Relaxed structures from a DFT study of the reaction C6H12BO3* + H* → C6H13BO3 at a full inhibitor layer of pinacolborane (bound by HBpin + H* → BC6H12O2* + H2; 2.8 per nm²) on amorphous SiO2 with 4.1 OH per nm²

They can include metastable forms and reference structures, such as a clean host or a free molecule. Learned potentials proposed many of the starting structures, and made any amorphous part.

A slab (B4C24H56O68Si29), relaxed in r2SCAN+rVV10 with the first 34 atoms held:
181
Lattice="12.0481 0 0 -0.1842 12.0409 0 0 0 30" pbc="T T F"
H 6.495 8.504 6
H 1.397 2.37 6.221
H 5.891 4.253 6.189
H 11.44 11.547 6.235
O 0.269 11.591 6.618
O 0.771 2.226 6.933
O 8.161 3.645 7.092
H 10.633 4.226 7.212
Si 6.606 3.958 7.436
Si 6.571 8.685 7.449
Si 0.771 0.764 7.654
O 7.192 10.182 7.744
H 2.94 4.14 7.884
Si 9.444 3.98 8.027
O 5.941 2.668 8.148
O 7.549 7.546 8.092
O 5.076 8.57 8.086
O 2.237 0.405 8.21
O 6.488 5.182 8.481
O 9.145 0.083 8.704
O 11.695 0.874 8.784
O 9.067 5.368 8.81
O 3.884 10.753 8.875
O 9.703 2.679 8.951
Si 7.654 6.183 8.968
Si 7.948 10.878 9.001
Si 3.326 0.06 9.346
Si 10.2 1.178 9.301
Si 4.285 9.267 9.312
O 8.806 9.659 9.647
O 2.968 8.441 9.835
O 6.863 11.426 10.101
O 5.329 9.28 10.562
O 2.308 11.819 10.685
Si 3.012 4.293 9.33
O 3.004 5.888 9.47
O 4.472 1.162 9.659
Si 5.363 2.514 9.663
O 4.383 3.745 9.991
O 1.8 3.578 10.137
O 7.309 6.453 10.52
Si 2.837 7.022 10.577
O 6.548 2.609 10.779
O 10.348 1.106 10.907
Si 9.166 9.475 11.227
O 1.391 6.794 11.281
O 10.625 10.053 11.529
O 11.742 3.275 11.572
O 4.123 7.029 11.584
Si 1.312 3.32 11.664
Si 7.078 11.515 11.697
O 9.05 3.175 11.788
O 8.99 7.964 11.753
Si 10.464 2.363 11.94
Si 4.97 8.39 11.913
Si 7.61 2.443 11.993
Si 7.655 7.057 11.969
Si 1.998 0.299 12.131
O 7.966 0.864 12.07
O 8.106 10.338 12.106
O 1.979 1.932 12.213
O 0.299 11.854 12.351
O 6.402 7.948 12.522
O 1.732 4.592 12.607
O 5.796 11.387 12.671
Si 1.184 6.122 12.757
Si 11.389 10.657 12.82
O 3.995 9.264 12.852
O 7.954 5.9 13.043
O 0.233 9.412 13.334
O 2.733 11.619 13.257
O 10.741 1.838 13.438
O 11.728 6.099 13.385
O 7.053 2.806 13.469
O 1.924 7.24 13.69
Si 3.375 10.289 13.937
O 10.332 11.288 13.901
H 7.783 10.167 14.002
Si 1.14 8.524 14.334
Si 5.935 11.35 14.321
Si 10.269 0.748 14.53
Si 8.481 5.816 14.57
O 7.21 10.449 14.727
Si 7.333 1.947 14.834
O 9.095 4.33 14.796
O 9.676 6.91 14.797
O 6.198 0.797 14.913
O 8.743 1.141 14.89
H 4.093 3.725 14.949
Si 11.246 6.578 14.88
O 2.301 9.504 14.872
O 4.567 10.74 14.915
H 3.879 6.124 15.038
O 0.079 7.864 15.376
H 9.777 4.252 15.475
O 1.691 4.774 15.636
O 7.271 6.217 15.57
O 11.137 0.89 15.883
H 3.197 2.655 16.032
C 3.763 3.585 15.98
O 11.475 5.426 16.011
O 7.043 2.913 16.086
C 3.666 6.067 16.105
H 8.664 9.411 16.234
C 2.932 4.774 16.41
H 3.074 6.943 16.38
B 0.69 5.15 16.481
H 4.654 3.5 16.603
H 4.614 6.11 16.64
B 7.293 7.112 16.599
O 0.341 11.136 16.64
H 2.979 11.115 16.686
B 11.844 0.241 16.843
O 6.343 8.083 16.762
H 6.888 10.711 17.022
H 10.077 9.008 17.216
H 2.596 0.625 17.318
H 1.975 9.03 17.342
C 9.055 9.388 17.25
B 7.472 3.064 17.355
O 8.297 7.15 17.541
C 2.519 11.603 17.541
H 9.066 10.415 17.623
H 1.622 2.69 17.722
H 5.277 10.373 17.664
O 1.05 5.262 17.79
C 6.346 10.258 17.847
C 1.174 10.957 17.831
O 8.56 2.417 17.879
C 2.399 4.705 17.89
C 6.678 8.787 17.994
O 11.921 0.716 18.133
C 8.205 8.48 18.13
H 0.396 8.949 18.128
C 1.347 9.478 18.112
O 6.82 3.885 18.246
H 9.455 4.916 18.301
C 2.231 3.289 18.4
H 3.194 11.497 18.393
H 3.2 2.803 18.531
H 10.72 3.686 18.495
H 3.174 6.587 18.617
H 4.782 8.274 18.824
H 10.742 10.368 18.848
H 6.6 10.792 18.767
H 4.237 5.196 18.886
C 3.196 5.53 18.877
C 0.367 11.735 18.921
C 9.836 4.129 18.956
C 5.833 8.164 19.095
H 1.844 9.338 19.075
C 8.806 3.03 19.178
H 6.051 7.101 19.203
H 1.718 3.322 19.362
H 9.778 8.133 19.541
C 8.728 8.434 19.549
H 2.131 1.04 19.567
H 6.479 1.605 19.576
C 7.388 3.576 19.55
C 11.347 10.882 19.587
H 10.331 1.665 19.76
H 10.141 4.589 19.898
H 2.78 5.41 19.878
H 7.906 5.638 19.85
C 1.4 0.357 19.987
H 8.663 9.423 20.008
C 9.349 1.974 20.116
H 5.996 8.659 20.054
H 8.702 1.098 20.15
C 6.487 2.519 20.176
H 5.468 2.909 20.22
H 8.172 7.73 20.164
H 11.797 10.136 20.244
H 10.696 11.52 20.186
C 7.406 4.835 20.387
H 6.385 5.145 20.616
H 1.742 11.637 20.567
H 0.756 0.916 20.669
H 9.451 2.378 21.127
H 6.806 2.269 21.189
H 7.927 4.658 21.331

A slab (B4C24H56O68Si29), relaxed in r2SCAN+rVV10 with the first 34 atoms held:
181
Lattice="12.0481 0 0 -0.1842 12.0409 0 0 0 30" pbc="T T F"
H 6.495 8.504 6
H 1.397 2.37 6.221
H 5.891 4.253 6.189
H 11.44 11.547 6.236
O 0.269 11.591 6.618
O 0.771 2.226 6.933
O 8.161 3.645 7.092
H 10.633 4.226 7.212
Si 6.606 3.958 7.436
Si 6.571 8.685 7.449
Si 0.771 0.764 7.654
O 7.192 10.182 7.744
H 2.94 4.14 7.884
Si 9.444 3.98 8.027
O 5.941 2.668 8.148
O 7.549 7.546 8.092
O 5.076 8.57 8.086
O 2.237 0.405 8.21
O 6.488 5.182 8.481
O 9.145 0.083 8.704
O 11.695 0.874 8.784
O 9.067 5.368 8.81
O 3.884 10.753 8.875
O 9.703 2.679 8.951
Si 7.654 6.183 8.968
Si 7.948 10.878 9.001
Si 3.326 0.06 9.346
Si 10.2 1.178 9.301
Si 4.285 9.267 9.312
O 8.806 9.659 9.647
O 2.968 8.441 9.835
O 6.863 11.426 10.101
O 5.329 9.28 10.562
O 2.308 11.819 10.685
Si 3.003 4.291 9.331
O 2.978 5.885 9.485
O 4.468 1.165 9.66
Si 5.357 2.517 9.659
O 4.377 3.748 9.988
O 1.794 3.564 10.132
O 7.302 6.461 10.517
Si 2.834 7.028 10.585
O 6.543 2.625 10.768
O 10.346 1.104 10.906
Si 9.184 9.479 11.221
O 1.392 6.822 11.307
O 10.661 10.03 11.502
O 11.738 3.279 11.571
O 4.125 7.032 11.585
Si 1.307 3.316 11.661
O 9.006 7.962 11.738
Si 7.099 11.491 11.71
O 9.046 3.175 11.774
Si 10.459 2.364 11.933
Si 4.976 8.391 11.913
Si 7.604 2.448 11.978
Si 7.666 7.072 11.957
Si 2 0.3 12.13
O 7.94 0.87 12.069
O 8.151 10.35 12.092
O 1.979 1.933 12.218
O 0.308 11.847 12.348
O 6.405 7.945 12.528
O 1.734 4.594 12.595
O 5.844 11.323 12.719
Si 1.183 6.12 12.766
Si 11.399 10.642 12.801
O 3.996 9.257 12.86
O 7.979 5.906 13.02
O 0.253 9.402 13.321
O 2.742 11.622 13.258
O 10.738 1.833 13.426
O 11.725 6.093 13.396
O 7.046 2.834 13.45
O 1.926 7.209 13.734
Si 3.373 10.289 13.936
O 10.341 11.275 13.874
Si 1.139 8.518 14.338
Si 5.951 11.332 14.369
Si 10.251 0.726 14.493
Si 8.514 5.76 14.53
O 9.155 4.279 14.687
H 3.931 5.378 14.737
Si 7.328 1.958 14.8
H 3.725 3.001 14.837
O 6.188 0.813 14.88
O 8.73 1.141 14.856
Si 11.256 6.564 14.897
O 9.675 6.866 14.861
O 2.305 9.496 14.875
O 7.216 10.51 14.909
O 4.557 10.729 14.933
H 7.134 9.604 15.251
H 9.769 4.152 15.419
O 0.064 7.87 15.375
O 1.609 4.494 15.569
O 7.306 6.059 15.566
C 3.8 5.446 15.818
O 11.112 0.865 15.854
C 3.45 2.985 15.893
H 2.721 2.186 16.035
O 11.507 5.42 16.029
H 3.391 6.434 16.043
O 7.056 2.917 16.066
C 2.873 4.333 16.279
H 4.781 5.341 16.285
B 0.705 5.018 16.442
H 4.346 2.764 16.475
O 7.02 8.265 16.491
B 7.147 6.896 16.613
O 0.3 11.08 16.573
B 11.768 0.159 16.803
H 2.902 11.119 16.812
H 4.802 9.498 17.028
H 1.943 8.941 17.289
B 7.19 2.788 17.402
H 6.778 10.887 17.428
H 2.459 0.537 17.586
O 1.14 5.135 17.727
H 4.691 7.87 17.712
C 2.385 11.499 17.69
C 2.437 4.468 17.798
C 6.653 8.772 17.817
C 5.136 8.857 17.844
H 8.333 10.143 17.781
C 1.032 10.814 17.811
H 1.473 2.528 17.924
O 7.093 6.465 17.915
H 0.284 8.774 17.865
O 8.323 2.311 18.009
C 1.214 9.321 18.004
C 7.276 10.134 18.039
O 11.743 0.539 18.127
H 9.27 7.992 18.107
O 6.187 3.121 18.284
H 3.363 6.352 18.282
H 10.522 10.147 18.43
C 2.193 3.133 18.477
H 3.128 2.578 18.577
H 4.38 4.933 18.608
C 3.362 5.324 18.639
H 3.005 11.298 18.566
C 7.223 7.653 18.744
H 4.781 9.279 18.785
C 0.107 11.487 18.875
H 6.323 0.561 18.967
C 8.709 7.828 19.029
H 1.595 9.12 19.009
H 7.167 10.414 19.09
H 8.332 4.702 19.157
C 11.02 10.569 19.304
C 8.165 2.564 19.429
H 9.871 3.853 19.379
H 1.78 3.313 19.471
H 9.089 6.922 19.503
C 6.606 2.619 19.582
C 5.975 1.243 19.743
H 4.892 1.339 19.652
C 8.832 3.904 19.709
H 3.015 5.326 19.674
H 8.888 8.67 19.699
H 1.74 0.764 19.799
H 5.433 7.111 19.832
H 8.469 0.475 19.888
H 11.381 9.747 19.923
H 10.29 11.144 19.874
H 9.917 1.477 19.971
C 6.447 7.456 20.029
C 1.011 0.008 20.084
C 8.85 1.45 20.191
H 6.394 4.587 20.439
H 6.399 8.392 20.589
H 1.339 11.251 20.625
H 6.203 0.813 20.72
H 5.017 3.516 20.708
C 6.106 3.561 20.656
H 6.952 6.719 20.655
H 0.286 0.466 20.76
H 8.816 4.144 20.774
H 8.705 1.57 21.267
H 6.506 3.277 21.632

A slab (B3C18H43O65Si29), relaxed in r2SCAN+rVV10 with the first 34 atoms held:
158
Lattice="12.0481 0 0 -0.1842 12.0409 0 0 0 30" pbc="T T F"
H 6.495 8.504 6
H 1.397 2.37 6.221
H 5.891 4.253 6.189
H 11.44 11.547 6.235
O 0.269 11.591 6.618
O 0.771 2.226 6.933
O 8.161 3.645 7.092
H 10.633 4.226 7.212
Si 6.606 3.958 7.436
Si 6.571 8.685 7.449
Si 0.771 0.764 7.654
O 7.192 10.182 7.744
H 2.94 4.14 7.884
Si 9.444 3.98 8.027
O 5.941 2.668 8.148
O 7.549 7.546 8.092
O 5.076 8.57 8.086
O 2.237 0.405 8.21
O 6.488 5.182 8.481
O 9.145 0.083 8.704
O 11.695 0.874 8.784
O 9.067 5.368 8.81
O 3.884 10.753 8.875
O 9.703 2.679 8.951
Si 7.654 6.183 8.968
Si 7.948 10.878 9.001
Si 3.326 0.06 9.346
Si 10.2 1.178 9.301
Si 4.285 9.267 9.312
O 8.806 9.659 9.647
O 2.968 8.441 9.835
O 6.863 11.426 10.101
O 5.329 9.28 10.562
O 2.308 11.819 10.685
Si 3.071 4.302 9.333
O 3.074 5.89 9.54
Si 5.37 2.494 9.63
O 4.468 1.158 9.666
O 4.432 3.74 10.01
O 1.867 3.558 10.111
O 6.69 2.568 10.546
O 7.332 6.409 10.536
Si 2.835 7.048 10.61
O 10.439 1.148 10.894
O 1.361 6.83 11.26
Si 9.089 9.457 11.256
O 11.798 3.378 11.47
Si 1.36 3.346 11.634
O 10.543 10.049 11.576
O 9.135 3.234 11.721
O 4.051 7.13 11.69
Si 7.104 11.569 11.722
Si 7.716 2.438 11.759
O 8.967 7.934 11.791
O 8.134 0.885 11.898
Si 10.559 2.439 11.867
Si 7.666 6.974 12.01
Si 5.002 8.433 11.966
Si 1.95 0.306 12.105
O 7.995 10.293 12.115
O 1.963 1.94 12.206
O 0.25 11.867 12.27
O 6.403 7.864 12.539
O 1.793 4.628 12.56
Si 1.147 6.123 12.712
Si 11.329 10.712 12.817
O 5.91 11.734 12.826
O 4.205 9.391 13.003
O 6.933 2.853 13.089
O 7.968 5.782 13.071
O 2.646 11.603 13.237
O 11.687 5.979 13.309
O 10.885 1.976 13.373
O 0.184 9.505 13.406
O 1.834 7.225 13.713
O 10.297 11.437 13.856
Si 3.39 10.383 14.001
H 3.856 3.819 14.073
Si 10.281 0.915 14.426
Si 1.043 8.522 14.353
Si 7.479 2.411 14.55
Si 5.905 11.834 14.489
O 8.761 1.429 14.651
Si 8.201 5.475 14.659
H 3.303 1.593 14.771
Si 11.29 6.273 14.879
O 2.294 9.483 14.856
O 4.479 11.155 14.944
O 6.288 1.355 15.021
O 9.695 6.023 15.035
O 7.904 3.909 15.122
C 3.94 4.122 15.116
O 7.099 10.964 15.141
H 3.755 5.198 15.174
O 11.919 7.768 15.248
O 1.611 3.635 15.422
O 7.149 6.422 15.43
H 6.901 10.046 15.384
H 4.96 3.929 15.452
O 11.053 1.054 15.831
C 3.167 1.851 15.82
C 2.934 3.338 15.949
O -0.072 5.252 15.911
H 2.314 1.288 16.198
B 1.099 4.634 16.2
H 4.066 1.548 16.357
B 6.814 7.129 16.523
O 6.399 8.447 16.458
O 11.805 11.058 16.737
H 3.904 8.99 16.839
B 11.474 0.285 16.861
H 2.22 10.512 17.246
O 1.856 4.938 17.304
C 2.83 3.858 17.422
H 4.517 5.223 17.396
H 4.161 7.353 17.448
H 5.386 10.818 17.468
H 0.693 8.622 17.638
C 4.329 8.41 17.657
O 6.813 6.617 17.793
C 5.809 8.737 17.771
H 2.089 0.042 17.992
H 1.297 2.42 17.993
H 4.884 3.615 18.013
C 4.123 4.399 17.985
H 11.054 8.913 18.049
H 7.047 10.507 17.984
C 6.011 10.198 18.111
C 0.253 10.685 18.06
C 1.737 11.011 18.085
O 11.418 0.737 18.156
H 8.508 8.616 18.232
C 0.03 9.203 18.279
C 2.228 2.839 18.378
H 9.581 10.737 18.412
H 2.93 2.027 18.573
H 3.796 8.667 18.574
C 6.583 7.739 18.689
H 3.962 4.746 19.007
H 2.2 10.666 19.012
C 11.466 11.618 18.998
C 7.952 8.258 19.1
H 5.714 10.379 19.147
H 2.005 3.336 19.324
H 0.247 8.939 19.317
C 10.097 11.041 19.324
H 4.871 6.785 19.608
H 8.518 7.445 19.556
H 7.869 9.075 19.818
H 9.496 11.807 19.817
C 5.807 7.259 19.896
H 1.225 0.568 20.032
H 10.175 10.176 19.984
C 0.314 0.019 20.259
H 6.406 6.535 20.449
H 5.585 8.097 20.561
H 11.706 0.67 20.838
H 0.384 11.195 20.877
